LiCd2InTeSe3 (Cm)

This crystal was derived from LiCd2InTe4 (I-42m; itself a constructed crystal) by replacing 75% of the Te by Se in an ordered pattern.

We optimised the atoms and lattice with plane-wave HSE06 in our DFT code, keeping the symmetry. For comparison we relaxed it with r2SCAN (our DFT code) and the machine-learned potential PET-MAD-S 1.6+D3(BJ).

Computing times, on virtual CPUs of a shared AMD EPYC server
Method | k-points | One run
HSE06 (our DFT code) | 3×3×3 | 2 min on 1 CPU
r2SCAN (our DFT code) | 6×6×6 | 3.4 min on 1 CPU
LAK (VASP) | 6×6×6 | not given
PET-MAD-S 1.6+D3(BJ) | n/a | under 1 s on 1 CPU
One run is the wall time to compute the 8-atom cell from scratch, at fixed geometry with those k-points, plus any analysis of its bands, orbitals and charges, which differs between methods. Semilocal runs correct the energies, forces and stresses of HSE06 (our DFT code) for a coarse k-mesh, and a single run's time leaves them out.

Spin-orbit coupling is left out of the properties listed below, though the crystal holds Te. The HSE06 k-mesh is coarse, which can put its gap about 0.05 eV off.

The crystal is monoclinic (Cm). Its primitive cell in extended XYZ format, in Å:
8
Lattice="-3.0815 3.1245 6.0948 3.1245 -3.0815 6.0948 3.0664 3.0664 -6.0731" pbc="T T T"
Li 2.996 2.996 6.237
Cd 3.063 0.076 3.002
Cd 0.076 3.063 3.002
In 0.08 0.08 6.111
Se -1.494 1.591 7.551
Se 1.591 1.591 4.625
Se 1.591 -1.494 7.551
Te 1.49 1.49 -1.445

Property | HSE06 | r2SCAN | PET-MAD-S 1.6+D3(BJ)
Band gap (eV) | 1.95 | 1.54 | n/a
Formation energy (eV/atom) | −0.831 | −0.842 | −0.833
Volume per atom (Å³) | 29.20 | 29.14 | 28.45
Bulk modulus (GPa) | n/a | n/a | 39
Harmonic-mean electron mass (m_e) | n/a | 0.160 | n/a
Harmonic-mean hole mass (m_e) | n/a | 0.39 | n/a

In HSE06 the gap is direct. PBEsol in our DFT code disagrees on the band gap, giving 1.03 eV.

At 0 K, HSE06 finds no imaginary vibration at the zone centre. Its HSE06 energy of mixing from LiCd2InTe4 and LiCd2InSe4 in the I-42m structure is +8 meV/atom.